Relaxed surfaces of Ca3SrNi13 (R3m)

Miller indices refer to the conventional cell with roughly a = 4.9 Å, c = 35.8 Å. A slab's termination, or an adsorbate's site, needn't be the most stable one. Unless it was free, the lattice is the bulk crystal's, which may come from another functional.

A (0001) slab (6 Ca, 26 Ni and 2 Sr atoms, net moment 13.6 μB), relaxed in r2SCAN with the first 16 atoms held:
34
Lattice="4.9476 0 0 0 8.5694 0 0 0 27.2523" pbc="T T F"
Ni 0 0 11.735
Ni 0 2.856 11.688
Ni 2.474 4.285 11.735
Ni 2.474 7.141 11.688
Ca 2.474 1.428 11.817
Ca 0 5.713 11.817
Ni 0 1.435 13.635
Ni 1.231 3.567 13.635
Ni 3.716 3.567 13.635
Ni 2.474 5.719 13.635
Ni 1.242 7.852 13.635
Ni 3.705 7.852 13.635
Sr 2.474 1.428 15.506
Sr 0 5.713 15.506
Ni 0 2.856 15.609
Ni 2.474 7.141 15.609
Ni 0 8.566 7.976
Ca 2.474 1.523 8.173
Ca 0 5.648 8.241
Ni 0 1.455 9.774
Ni 1.244 3.586 9.833
Ni 3.703 3.586 9.833
Ni 2.474 5.698 9.837
Ni 1.25 7.845 9.784
Ni 3.698 7.845 9.784
Ni 0 1.361 17.547
Ni 1.276 3.606 17.541
Ni 3.672 3.606 17.541
Ni 2.474 5.699 17.479
Ni 1.212 7.849 17.479
Ni 3.736 7.849 17.479
Ca 0 5.785 19.091
Ca 2.474 1.317 19.161
Ni 0 2.851 19.283

A (10-11) slab (9 Ca, 39 Ni and 3 Sr atoms, net moment 18.9 μB), relaxed in r2SCAN with the first 19 atoms held:
51
Lattice="4.9476 0 0 -2.4738 11.938 0 0 0 27.905" pbc="T T F"
Ca 2.474 10.115 11.697
Ni 0 8.104 11.954
Ca 2.474 6.728 12.105
Ni 1.252 4.108 13.131
Ni 3.695 4.108 13.131
Ni 0 10.204 13.125
Ni 1.231 0.238 13.61
Ni 3.716 0.238 13.61
Ni 0 6.198 13.608
Ni 0 2.283 14.079
Ni -1.224 8.358 14.059
Ni 1.224 8.358 14.059
Ni 2.474 10.328 14.548
Ca 2.474 5.773 15.097
Ni 0 4.367 15.285
Sr 2.474 2.351 15.51
Ni 0 0.493 15.727
Ca 0 10.627 15.951
Ni 2.474 8.617 16.208
Ca 0 6.123 7.599
Ni 2.474 7.624 7.896
Ni 1.235 3.632 8.949
Ni 3.713 3.632 8.949
Ni 2.474 9.661 9.039
Ni 2.474 5.679 9.257
Ni -1.239 11.679 9.407
Ni 1.239 11.679 9.407
Ni 2.474 1.742 9.676
Ni -1.217 7.776 9.822
Ni 1.217 7.776 9.822
Ni 0 9.788 10.073
Ca 0 5.269 10.814
Ni 2.474 3.847 11.019
Sr 0 1.847 11.27
Ni 0 11.852 11.439
Ca 0 7.199 16.404
Ni 1.193 4.66 17.449
Ni 3.755 4.66 17.449
Ni 2.474 10.719 17.376
Ni 1.203 0.766 17.85
Ni 3.744 0.766 17.85
Ni 2.474 6.744 17.956
Ni -1.254 8.862 18.269
Ni 1.254 8.862 18.269
Ni 2.474 2.774 18.395
Ni 0 10.811 18.686
Ni 2.474 4.905 19.39
Ca 0 6.644 19.673
Ni 2.474 0.901 19.823
Sr 0 2.881 19.934
Ca 2.474 10.9 20.119

A (01-18) slab (12 Ca, 52 Ni and 4 Sr atoms, net moment 24.7 μB), relaxed in r2SCAN with the first 26 atoms held:
68
Lattice="4.9476 0 0 0 16.4629 0 0 0 27.4603" pbc="T T F"
Ca 0 15.873 11.502
Ni 2.474 11.917 11.681
Ni 0 3.789 11.756
Ni 0 6.153 12.042
Ni 2.474 14.373 12.04
Ni 0 8.561 12.388
Ni 2.474 0.397 12.474
Ca 0 12.95 12.652
Ni 2.474 2.765 12.752
Ni 1.252 10.449 13.204
Ni 3.695 10.449 13.204
Sr 2.474 7.495 13.345
Ni 1.242 4.659 13.591
Ni 3.705 4.659 13.591
Ca 0 1.866 13.869
Ni 1.249 15.388 14
Ni 3.698 15.388 14
Ca 2.474 12.9 14.587
Ni 2.474 0.815 14.841
Ni 0 8.943 14.765
Ni 2.474 3.179 15.126
Ni 0 11.4 15.125
Ni 2.474 5.587 15.473
Ni 0 13.886 15.558
Ca 2.474 9.976 15.737
Ni 0 16.254 15.837
Ca 0 7.77 7.729
Ca 2.474 2.41 8.01
Ni 1.238 4.933 7.975
Ni 3.709 4.933 7.975
Ni 2.474 6.764 8.73
Ni 0 14.977 8.868
Ni 0 0.899 9.091
Ni 2.474 9.14 9.176
Ni 2.474 11.528 9.321
Ni 0 3.366 9.356
Ca 2.474 15.846 9.366
Ni 0 5.8 9.724
Ni 1.243 13.406 10.143
Ni 3.705 13.406 10.143
Sr 0 10.51 10.262
Ni 1.224 7.665 10.534
Ni 3.724 7.665 10.534
Ca 2.474 4.785 10.747
Ni 1.264 1.925 10.853
Ni 3.683 1.925 10.853
Sr 0 4.56 16.374
Ni 1.188 7.498 16.38
Ni 3.759 7.498 16.38
Ni 1.26 1.659 16.702
Ni 3.688 1.659 16.702
Ni 1.226 12.372 17.003
Ni 3.722 12.372 17.003
Ca 2.474 15.353 16.963
Ni 2.474 6.036 17.835
Ca 0 10.033 18.005
Ni 0 14.115 18.011
Ni 2.474 8.455 18.145
Ni 0 0.171 18.22
Ni 2.474 10.886 18.409
Ni 0 2.536 18.496
Ni 2.474 13.261 18.798
Ni 1.29 4.361 19.03
Ni 3.657 4.361 19.03
Ca 0 6.851 19.236
Ni 1.256 15.155 19.625
Ni 3.692 15.155 19.625
Sr 2.474 1.544 19.797

A (01-12) slab (9 Ca, 39 Ni and 3 Sr atoms, net moment 18.8 μB), relaxed in r2SCAN with the first 17 atoms held:
51
Lattice="4.9476 0 0 0 12.1916 0 0 0 27.2769" pbc="T T F"
Ni 1.252 1.265 11.913
Ni 3.695 1.265 11.913
Ca 2.474 4.078 11.865
Ni 0 5.421 12.204
Ni 0 11.415 12.165
Ca 2.474 7.394 12.665
Ni 0 3.057 13.088
Ni 0 9.163 13.084
Sr 2.474 10.98 13.529
Ni 0 0.757 14.021
Ni 0 6.98 14.034
Ca 2.474 2.139 14.336
Ni 1.224 4.924 14.266
Ni 3.723 4.924 14.266
Ni 1.242 8.659 15.176
Ni 3.705 8.659 15.176
Ni 2.474 6.6 15.411
Ca 0 4.885 7.312
Ni 1.252 2.244 7.885
Ni 3.696 2.244 7.885
Ni 2.474 0.206 8.046
Ni 2.474 6.367 8.145
Ca 0 8.393 8.468
Ni 2.474 4.111 8.831
Ni 2.474 10.262 9.105
Sr 0 11.998 9.39
Ni 2.474 1.7 9.886
Ni 2.474 7.966 9.881
Ni 1.212 5.904 10.048
Ni 3.736 5.904 10.048
Ca 0 3.189 10.156
Ni 1.216 9.644 11.006
Ni 3.732 9.644 11.006
Ni 0 7.6 11.228
Ca 0 3.004 16.032
Ni 1.194 0.263 16.125
Ni 3.754 0.263 16.125
Ni 2.474 4.435 16.335
Ni 2.474 10.388 16.354
Ca 0 6.37 16.784
Ni 2.474 8.149 17.24
Ni 2.474 2.016 17.337
Sr 0 9.991 17.866
Ni 2.474 12.024 18.039
Ni 1.256 3.852 18.311
Ni 3.692 3.852 18.311
Ni 2.474 5.873 18.318
Ca 0 1.359 18.954
Ni 1.215 7.561 19.205
Ni 3.732 7.561 19.205
Ni 0 5.514 19.344

A (02-21) slab (15 Ca, 65 Ni and 5 Sr atoms, net moment 32.7 μB), relaxed in r2SCAN with the first 34 atoms held:
85
Lattice="4.9476 0 0 -2.4738 23.7476 0 0 0 27.0026" pbc="T T F"
Ni 2.474 21.488 11.464
Ca 0 6.249 11.977
Ni 2.474 7.63 12.075
Ni -1.249 19.505 12.053
Ni 1.249 19.505 12.053
Ca 0 9.654 12.182
Ni 2.474 11.469 12.285
Ni -1.231 23.342 12.295
Ni 1.231 23.342 12.295
Sr 0 13.336 12.404
Ni 1.222 3.487 12.517
Ni 3.726 3.487 12.517
Ni 2.474 15.36 12.544
Ca 0 16.776 12.611
Ni 0 21.356 12.887
Ni 2.474 1.522 13.123
Ni 2.474 5.458 13.36
Ni 2.474 9.486 13.603
Ca 2.474 17.994 14.115
Ni 1.249 7.503 14.191
Ni 3.698 7.503 14.191
Ni 0 19.375 14.213
Ca 2.474 21.399 14.321
Ni 1.231 11.339 14.433
Ni 3.716 11.339 14.433
Ni 0 23.213 14.423
Sr 0 1.333 14.542
Ni 2.474 3.357 14.682
Ca 0 4.773 14.75
Ni -1.252 15.232 14.656
Ni 1.252 15.232 14.656
Ni 0 9.354 15.026
Ni 0 13.267 15.261
Ni 0 17.203 15.499
Ca 2.474 6.464 7.444
Ni 0 7.897 7.995
Ni 1.229 3.789 8.359
Ni 3.718 3.789 8.359
Ni 0 1.806 8.882
Ni 0 5.763 8.992
Ni 0 9.7 9.482
Ca 0 18.031 9.527
Ni 1.257 7.712 9.925
Ni 3.69 7.712 9.925
Ca 0 21.665 10.031
Ni 2.474 19.6 10.071
Ni 1.236 11.603 10.223
Ni 3.712 11.603 10.223
Sr 2.474 1.623 10.28
Ni 2.474 23.618 10.302
Ni 0 3.577 10.434
Ca 2.474 5.066 10.456
Ni -1.24 15.504 10.48
Ni 1.24 15.504 10.48
Ni 2.474 9.637 10.579
Ni 2.474 13.52 10.836
Ni 2.474 17.482 11.143
Ni 0 21.224 15.739
Ca 2.474 5.906 16.27
Ni 0 7.374 16.315
Ni -1.218 19.231 16.271
Ni 1.218 19.231 16.271
Ca 2.474 9.363 16.413
Ni 0 11.21 16.551
Ni 0 15.187 16.638
Ni -1.206 23.084 16.557
Ni 1.206 23.084 16.557
Sr 2.474 13.14 16.845
Ni 1.28 3.21 16.854
Ni 3.667 3.21 16.854
Ni 2.474 21.067 17.039
Ca 2.474 16.829 17.223
Ni 0 1.194 17.457
Ni 0 5.149 17.727
Ni 0 9.133 18.009
Ni 1.217 7.138 18.365
Ni 3.73 7.138 18.365
Ca 0 20.887 18.468
Ni 2.474 22.846 18.53
Ni 1.259 10.955 18.583
Ni 3.688 10.955 18.583
Ni 0 3.1 18.811
Sr 2.474 1.013 18.993
Ni 2.474 8.965 19.081
Ca 2.474 4.748 19.409

A (11-29) slab (15 Ca, 65 Ni and 5 Sr atoms, net moment 32.1 μB), relaxed in r2SCAN with the first 22 atoms held:
85
Lattice="8.5694 0 0 -1.4282 13.984 0 0 0 25.9106" pbc="T T F"
Ca 2.856 5.598 11.242
Ni -0.018 1.976 11.893
Ni 2.863 11.342 11.921
Ni 7.127 6.771 11.977
Ca 4.285 3.178 12.646
Ni 6.436 1.328 12.929
Sr 7.141 12.928 12.913
Ni 2.151 1.311 12.955
Ni 1.428 3.686 12.964
Ni 0.721 6.108 13.036
Ni 5.006 6.122 13.015
Ni 0 8.38 12.984
Ni 5.713 8.419 13.009
Ni 0.711 10.683 12.974
Ni 4.996 10.689 12.964
Ni 4.285 13.016 12.968
Ca 2.856 8.489 13.053
Ca 7.141 4.285 13.339
Ni 4.267 0.663 13.99
Ni 7.148 10.029 14.017
Ni 2.842 5.458 14.074
Ca 0 1.865 14.743
Ni 0.065 4.611 7.969
Ni 7.148 9.406 7.992
Ca 4.07 5.864 8.078
Sr 0.188 1.573 8.415
Ca 2.912 11.003 8.676
Ni 5.808 1.674 8.798
Ni 6.497 3.916 8.824
Ni 5.823 11.092 8.844
Ni 1.399 6.345 8.896
Ca 7.169 6.852 8.926
Ni 0.711 8.712 8.904
Ni 0.666 13.169 8.939
Ni 2.137 4.061 8.968
Ni 5.065 8.828 8.961
Ni -0.049 10.991 8.953
Ni 5.114 13.415 9.047
Ni 4.292 3.354 9.716
Ni 2.878 8.088 9.759
Ni 7.16 12.706 9.9
Ca -0.034 4.494 10.629
Sr 4.281 0.266 10.804
Ni 6.468 2.546 10.836
Ni 2.148 2.635 10.838
Ni 5.685 5.053 10.794
Ni 1.414 0.388 10.855
Ni 5.033 7.397 10.891
Ni 0.704 7.454 10.934
Ni 1.49 9.743 10.87
Ni 4.211 9.683 10.939
Ni 0.739 11.984 10.944
Ni 4.965 11.958 10.885
Ca 7.128 9.744 10.975
Ni 2.187 0.04 14.993
Sr 2.814 11.595 15.003
Ni 6.382 0.021 15.052
Ni 5.722 2.287 15.149
Ni 0.767 4.79 15.079
Ni 5.008 4.828 15.119
Ni 1.505 7.073 15.123
Ni 4.247 7.072 15.087
Ca 7.159 7.201 15.097
Ni 0.696 9.369 15.075
Ni 5.051 9.417 15.088
Ni -0.052 11.668 15.073
Ca 2.928 2.95 15.481
Ni 7.18 4.038 16.138
Ni 7.089 13.377 16.07
Ni 2.868 8.7 16.192
Ni 5.097 12.451 16.762
Ni 1.378 1.107 16.988
Ni 0.717 3.425 17.045
Ni 0.689 7.999 17.046
Ni 0.561 12.842 17.006
Ni 5.167 3.492 17.104
Ni -0.041 5.729 17.067
Ni 5.836 5.764 17.107
Ni 5.106 8.076 17.062
Ca 4.273 0.401 17.156
Ni 4.32 10.308 17.17
Ca 2.907 5.924 17.426
Sr 7.289 10.385 17.401
Ca 7.36 1.553 17.849
Ni 7.184 7.433 17.962

A (11-29) slab (15 Ca, 65 Ni and 5 Sr atoms, net moment 31.9 μB), relaxed in r2SCAN with the first 22 atoms held:
85
Lattice="8.5694 0 0 -1.4282 13.984 0 0 0 25.8267" pbc="T T F"
Ca 5.713 10.392 11.159
Ni 7.148 2.152 11.837
Ni 2.839 6.77 11.809
Ni 1.414 11.565 11.893
Ca 7.141 7.972 12.562
Sr 2.856 3.738 12.83
Ni 0.723 6.122 12.845
Ni 0.711 1.499 12.88
Ni 4.996 1.493 12.89
Ni 0 3.826 12.884
Ni 5.008 6.106 12.871
Ni 4.285 8.481 12.88
Ni -0.707 10.916 12.931
Ni 0 13.213 12.925
Ni 2.856 13.174 12.9
Ni 3.578 10.902 12.952
Ca 5.713 13.283 12.969
Ca 1.428 9.079 13.255
Ni 2.863 0.839 13.933
Ni 7.124 5.457 13.906
Ni 5.698 10.253 13.99
Ca 2.856 6.659 14.659
Ni 2.879 0.188 7.917
Ca 6.969 10.742 8.01
Sr 3.003 6.398 8.372
Ca 7.2 1.809 8.601
Ni 0.061 6.427 8.724
Ca 1.538 11.58 8.725
Ni 1.541 1.883 8.775
Ni 4.938 3.99 8.846
Ni 0.565 8.685 8.79
Ni 3.573 13.505 8.834
Ni 4.231 1.806 8.854
Ni 5.04 8.92 8.91
Ni 4.357 11.168 8.86
Ni -0.614 13.595 8.878
Ni 0.821 4.206 8.952
Ni 7.093 8.13 9.709
Ni 5.754 12.904 9.704
Ni 2.873 3.513 9.805
Ca 2.806 9.279 10.479
Sr 7.123 5.043 10.734
Ni -0.032 9.878 10.721
Ni 8.516 0.505 10.849
Ni 5.772 0.553 10.796
Ni 0.686 2.773 10.806
Ni 4.26 5.184 10.767
Ni 0.748 7.312 10.758
Ni 4.988 7.431 10.753
Ni -0.656 12.197 10.796
Ca 2.855 0.533 10.882
Ni 5.018 2.793 10.853
Ni 3.55 12.237 10.852
Sr 7.117 2.433 14.882
Ni 5.034 4.823 14.903
Ni 0.765 0.207 14.991
Ni 4.978 0.183 14.989
Ni 4.232 2.475 14.994
Ni 0.659 4.819 14.999
Ni -0.706 9.622 15.028
Ni 3.617 9.585 14.995
Ni 4.358 11.865 15.041
Ni 7.1 11.867 15.019
Ca 1.449 12.001 15.015
Ni 0.007 7.095 15.062
Ca 5.765 7.765 15.375
Ni 2.785 4.124 16.051
Ni 1.469 8.834 16.059
Ni 5.708 13.498 16.108
Ni 0.648 3.389 16.837
Ni 5.011 3.586 16.904
Ni 4.222 5.851 16.901
Ni 3.571 8.195 16.957
Ni -0.545 8.32 17.017
Ni 2.82 10.521 16.986
Ni 0.121 10.574 17.014
Ni 3.538 12.805 16.961
Ni -0.604 12.885 16.98
Ni 0.008 1.111 17.071
Ca 7.073 5.385 17.115
Ca 5.757 10.725 17.348
Sr 2.995 1.26 17.356
Ni 7.057 2.701 17.748
Ca 1.642 6.334 17.785
Ni 1.472 12.24 17.869

A (0001) slab (3 Ca, 13 Ni and 1 Sr atoms, net moment 6.7 μB), relaxed in r2SCAN with the first 8 atoms held:
17
Lattice="4.9476 0 0 -2.4738 4.2847 0 0 0 26.6523" pbc="T T F"
Ni 0 0 11.735
Ni 0 2.856 11.688
Ca 2.474 1.428 11.817
Ni 0 1.435 13.635
Ni -1.231 3.567 13.635
Ni 1.231 3.567 13.635
Sr 2.474 1.428 15.506
Ni 0 2.856 15.609
Ni 0 0 7.983
Ca 2.474 1.428 8.096
Ni 0 1.438 9.797
Ni -1.228 3.566 9.797
Ni 1.228 3.566 9.797
Ni 0 1.402 17.495
Ni -1.26 3.584 17.495
Ni 1.26 3.584 17.495
Ca 2.474 1.428 19.029

A (11-29) slab (15 Ca, 65 Ni and 5 Sr atoms, net moment 31.9 μB), relaxed in r2SCAN with the first 33 atoms held:
85
Lattice="8.5694 0 0 -1.4282 13.984 0 0 0 25.2148" pbc="T T F"
Ni 4.267 0.663 11.141
Ni 2.842 5.458 11.225
Ni 7.148 10.029 11.168
Ca 0 1.865 11.893
Ni 2.151 0.015 12.176
Ni 6.436 -0.001 12.202
Ni 5.713 2.374 12.212
Ni 4.285 7.067 12.232
Ni 0.711 9.376 12.212
Ni 4.996 9.37 12.221
Sr 2.856 11.615 12.161
Ni 0 11.703 12.216
Ni 0.721 4.809 12.262
Ni 5.006 4.795 12.284
Ni 1.428 7.106 12.256
Ca 7.141 7.176 12.3
Ca 2.856 2.972 12.587
Ni 7.124 13.334 13.238
Ni 7.127 4.146 13.321
Ni 2.863 8.716 13.265
Ca 4.285 0.552 13.99
Ni 1.428 1.061 14.308
Ni 0 5.754 14.328
Ni 0.711 8.057 14.318
Ni 4.996 8.063 14.308
Sr 7.141 10.302 14.258
Ni 4.285 10.39 14.313
Ni 0.723 12.67 14.299
Ni 5.008 12.686 14.273
Ni 0.721 3.483 14.38
Ni 5.006 3.496 14.359
Ni 5.713 5.793 14.353
Ca 2.856 5.863 14.397
Ca -0.147 4.596 7.365
Sr 4.449 0.275 7.719
Ca 2.968 5.786 8.006
Ca 7.207 9.719 7.975
Ni 1.527 0.312 8.071
Ni 2.007 2.597 8.105
Ni 1.635 9.66 8.059
Ni 4.897 11.772 8.149
Ni 6.485 2.805 8.248
Ni 5.781 5.058 8.184
Ni 5.159 7.427 8.182
Ni 0.725 7.546 8.239
Ni 4.173 9.551 8.153
Ni 0.824 12.022 8.236
Ni -0.027 2.019 9.042
Ni 7.212 6.773 9.061
Ni 2.858 11.335 9.138
Ca 4.222 3.225 9.762
Ni 1.417 3.783 10.032
Sr 7.116 12.909 10.043
Ni 2.181 1.227 10.092
Ni 6.409 1.322 10.091
Ni 0.8 6.092 10.119
Ni 0.699 10.615 10.098
Ni 4.989 10.615 10.137
Ni 4.252 13.04 10.073
Ni 4.983 6.127 10.179
Ni -0.061 8.358 10.242
Ni 5.78 8.402 10.177
Ca 2.849 8.444 10.27
Ca 7.177 4.303 10.483
Ca 7.168 1.639 14.603
Ni 2.848 2.694 15.448
Ni 7.132 7.359 15.431
Ni 2.835 12.039 15.421
Ni 0.706 11.246 16.163
Ni 5.071 2.182 16.344
Ni 4.937 6.686 16.301
Ni 0.792 6.752 16.316
Ni 5.049 11.468 16.272
Ca 7.188 13.231 16.316
Ni 4.349 13.774 16.311
Ni 0.678 2.187 16.375
Ni 1.536 4.428 16.384
Ni 4.183 4.4 16.363
Ni 0.01 8.97 16.413
Ca 7.152 4.558 16.651
Sr 3.005 9.133 16.652
Ni 7.112 10.582 17.121
Ca 3.137 0.339 17.151
Ni 2.862 6.133 17.232
Ni 7.123 1.516 17.254

A (02-21) slab (15 Ca, 65 Ni and 5 Sr atoms, net moment 32.5 μB), relaxed in r2SCAN with the first 35 atoms held:
85
Lattice="4.9476 0 0 -2.4738 23.7476 0 0 0 27.2393" pbc="T T F"
Ni 2.474 13.525 11.497
Ni 2.474 17.461 11.734
Ni 2.474 21.488 11.977
Ca 0 6.249 12.49
Ni 2.474 7.63 12.587
Ni -1.249 19.505 12.566
Ni 1.249 19.505 12.566
Ca 0 9.654 12.695
Ni 2.474 11.469 12.798
Ni -1.231 23.342 12.807
Ni 1.231 23.342 12.807
Sr 0 13.336 12.917
Ni 1.222 3.487 13.03
Ni 3.726 3.487 13.03
Ni 2.474 15.36 13.056
Ca 0 16.776 13.124
Ni 0 21.356 13.4
Ni 2.474 1.522 13.636
Ni 2.474 5.458 13.873
Ni 2.474 9.486 14.115
Ca 2.474 17.994 14.628
Ni 1.249 7.503 14.704
Ni 3.698 7.503 14.704
Ni 0 19.375 14.726
Ca 2.474 21.399 14.833
Ni 1.231 11.339 14.946
Ni 3.716 11.339 14.946
Ni 0 23.213 14.936
Sr 0 1.333 15.055
Ni 2.474 3.357 15.195
Ni -1.252 15.232 15.168
Ni 1.252 15.232 15.168
Ca 0 4.773 15.262
Ni 0 9.354 15.538
Ni 0 13.267 15.774
Ca 2.474 6.521 7.947
Ni 0 21.846 7.906
Ni -1.249 19.95 8.439
Ni 1.249 19.95 8.439
Ni 0 7.929 8.514
Ni -1.225 23.743 8.658
Ni 1.225 23.743 8.658
Ni 1.245 3.83 8.829
Ni 3.702 3.83 8.829
Ni 2.474 21.807 9.028
Ni 0 1.882 9.256
Ni 0 5.778 9.503
Ni 0 9.723 9.999
Ca 0 17.941 9.985
Ni 1.255 7.73 10.441
Ni 3.692 7.73 10.441
Ni 2.474 19.603 10.475
Ca 0 21.592 10.594
Ni 1.245 11.625 10.748
Ni 3.703 11.625 10.748
Ni 2.474 23.506 10.695
Sr 2.474 1.649 10.833
Ni 0 3.668 10.914
Ca 2.474 5.086 10.959
Ni -1.246 15.474 11.018
Ni 1.246 15.474 11.018
Ni 2.474 9.647 11.094
Ni 0 17.22 16.081
Ni 0 21.232 16.25
Ca 2.474 5.952 16.79
Ni 0 7.252 16.779
Ni -1.218 19.242 16.793
Ni 1.218 19.242 16.793
Ni 0 11.23 16.942
Ca 2.474 9.368 16.97
Ni -1.205 23.096 17.077
Ni 1.205 23.096 17.077
Ni 0 15.166 17.158
Sr 2.474 13.139 17.325
Ni 1.288 3.231 17.355
Ni 3.659 3.231 17.355
Ni 2.474 21.082 17.552
Ca 2.474 16.82 17.744
Ni 0 1.221 17.982
Ni 0 5.159 18.063
Ca 0 20.905 18.981
Ni 2.474 22.863 19.044
Ni 0 3.166 19.323
Sr 2.474 1.018 19.522
Ca 2.474 4.657 19.784

A (11-20) slab (15 Ca, 65 Ni and 5 Sr atoms, net moment 30.9 μB), relaxed in r2SCAN with the first 34 atoms held:
85
Lattice="8.5694 0 0 2.8565 11.8523 0 0 0 26.5474" pbc="T T F"
Sr 4.285 1.852 11.426
Ni 1.428 1.955 11.426
Ni 8.552 3.88 11.426
Ca 4.285 5.298 11.426
Ni 1.428 5.898 11.426
Ca 7.141 6.605 11.426
Ni 2.842 7.989 11.426
Ni 4.285 9.887 11.426
Ni 9.998 9.933 11.426
Ca 7.141 10.016 11.426
Ni 2.863 11.833 11.426
Ni 6.436 3.88 12.648
Ni 2.151 3.88 12.678
Ni 5.006 7.989 12.675
Ni 9.291 7.989 12.65
Ni 4.996 11.833 12.657
Ni 9.28 11.833 12.668
Sr 8.569 1.852 13.9
Ni 5.713 1.955 13.9
Ni 4.267 3.88 13.9
Ca 8.569 5.298 13.9
Ni 5.713 5.898 13.9
Ca 2.856 6.605 13.9
Ni 7.127 7.989 13.9
Ni 5.713 9.933 13.9
Ni 8.569 9.887 13.9
Ca 2.856 10.016 13.9
Ni 7.148 11.833 13.9
Ni 2.151 3.88 15.121
Ni 5.006 7.989 15.124
Ni 9.291 7.989 15.149
Ni 4.996 11.833 15.142
Ni 9.28 11.833 15.131
Ni 6.436 3.88 15.152
Ni 6.133 3.953 7.824
Ni 5.231 7.942 7.843
Ni 9.218 8.083 7.869
Ni 5.158 11.826 7.865
Ni 9.103 11.787 7.853
Ca 2.971 6.468 8.614
Ca 8.472 5.373 8.687
Sr 8.485 1.847 8.848
Ni 5.498 1.947 8.794
Ca 2.871 9.97 8.882
Ni 2.917 1.959 8.96
Ni 5.717 5.93 8.988
Ni 7.189 7.968 9.035
Ni 5.785 9.891 9.003
Ni 4.21 3.907 9.085
Ni 8.511 9.903 9.068
Ni 7.133 11.825 9.059
Ni 2.099 0.008 10.199
Ni 2.103 3.88 10.21
Ni 6.445 3.891 10.179
Ni 9.37 7.926 10.192
Ni 4.959 7.996 10.175
Ni 9.311 11.851 10.198
Sr 4.273 1.877 16.313
Ca 4.255 5.322 16.331
Ca 7.173 6.568 16.33
Ca 7.133 9.996 16.268
Ni 1.418 1.968 16.418
Ni 4.237 9.872 16.394
Ni 10.001 9.931 16.425
Ni 2.865 11.851 16.439
Ni 8.572 3.898 16.506
Ni 9.99 5.908 16.535
Ni 2.822 7.952 16.493
Ni 5.028 11.813 17.536
Ni 6.451 0.034 17.596
Ni 2.157 3.929 17.622
Ni 6.467 3.853 17.595
Ni 9.278 7.948 17.637
Ni 4.982 7.961 17.606
Ni 5.712 5.861 18.609
Ni 8.385 9.884 18.638
Ni 4.317 0.029 18.658
Ni 4.305 3.865 18.683
Ni 7.06 7.909 18.704
Ni 5.83 9.938 18.66
Ni 5.708 1.948 18.783
Ca 2.814 9.991 18.783
Sr 8.747 1.826 18.926
Ca 8.387 5.405 19.104
Ca 3.045 6.501 19.1

A (11-26) slab (15 Ca, 65 Ni and 5 Sr atoms, net moment 31.3 μB), relaxed in r2SCAN with the first 32 atoms held:
85
Lattice="8.5694 0 0 2.8565 12.8435 0 0 0 26.8041" pbc="T T F"
Ca 2.856 6.095 11.388
Ni 2.151 3.11 11.466
Ni 6.436 3.099 11.494
Sr 4.285 0.756 11.84
Ni 1.428 0.851 11.88
Ni 7.127 7.373 11.921
Ni 4.996 11.399 12.255
Ni 9.28 11.394 12.266
Ni 8.552 2.628 12.621
Ni 8.569 9.124 12.652
Ca 2.856 9.243 12.702
Ni 5.713 9.167 12.67
Ni 5.006 6.901 13.051
Ni 9.291 6.891 13.074
Ca 4.285 3.936 13.168
Ni 1.428 4.49 13.399
Ni 7.148 10.92 13.402
Ni 6.436 2.157 13.749
Ca 7.141 5.142 13.671
Ni 2.151 2.146 13.777
Sr 2.856 12.646 14.123
Ni 2.842 6.42 14.204
Ni 8.569 12.742 14.163
Ni 4.996 10.441 14.549
Ni 9.28 10.446 14.538
Ni 4.267 1.675 14.904
Ni 4.285 8.171 14.935
Ni 9.998 8.214 14.953
Ca 7.141 8.29 14.985
Ni 9.291 5.948 15.334
Ni 5.006 5.938 15.357
Ca 8.569 2.984 15.45
Ni 6.261 0.275 7.835
Ca 2.877 10.926 8.048
Ca 4.083 5.78 8.237
Ni 8.429 10.933 8.237
Ni 8.586 4.667 8.304
Ni 5.936 10.823 8.311
Ni 4.918 8.812 8.639
Ni 9.406 8.829 8.609
Ca 7.195 7.179 8.726
Ni 9.953 6.474 8.95
Ni 7.117 12.778 8.992
Sr 8.776 1.729 9.311
Ni 6.475 4.085 9.25
Ni 2.106 4.238 9.39
Ni 5.709 1.857 9.479
Ni 2.871 8.282 9.591
Ni 5.04 12.232 10.015
Ni 9.311 12.327 9.977
Ni 4.268 3.613 10.241
Ni 10.078 10.122 10.412
Ni 4.228 10.06 10.452
Ca 7.167 10.143 10.544
Ni 5.054 7.794 10.761
Ni 9.265 7.872 10.791
Ca 8.507 4.957 10.94
Ni 5.69 5.482 11.018
Ni 2.874 11.928 11.074
Ni 5.724 3.492 15.778
Ni 2.864 9.935 15.753
Ca 2.914 4.113 15.882
Ni 2.18 1.205 15.999
Ni 6.4 1.235 16.046
Sr 7.086 11.715 16.346
Ni 7.142 5.37 16.535
Ni 4.228 11.744 16.479
Ni 5.017 9.466 16.772
Ni 9.312 9.502 16.824
Ni 8.553 0.799 17.186
Ni 5.827 7.216 17.203
Ni 8.459 7.183 17.219
Ca 2.858 7.242 17.335
Ni 4.986 4.949 17.547
Ni 9.378 4.973 17.512
Ni 1.5 2.627 17.837
Ni 7.112 9.085 17.83
Ni 9.427 12.799 17.955
Ca 4.323 1.911 18.059
Ni 1.982 0.359 18.188
Ni 2.882 4.408 18.516
Ca 7.407 3.32 18.567
Ni 8.558 10.829 18.686
Ni 9.125 8.614 18.937
Sr 2.982 10.763 18.861
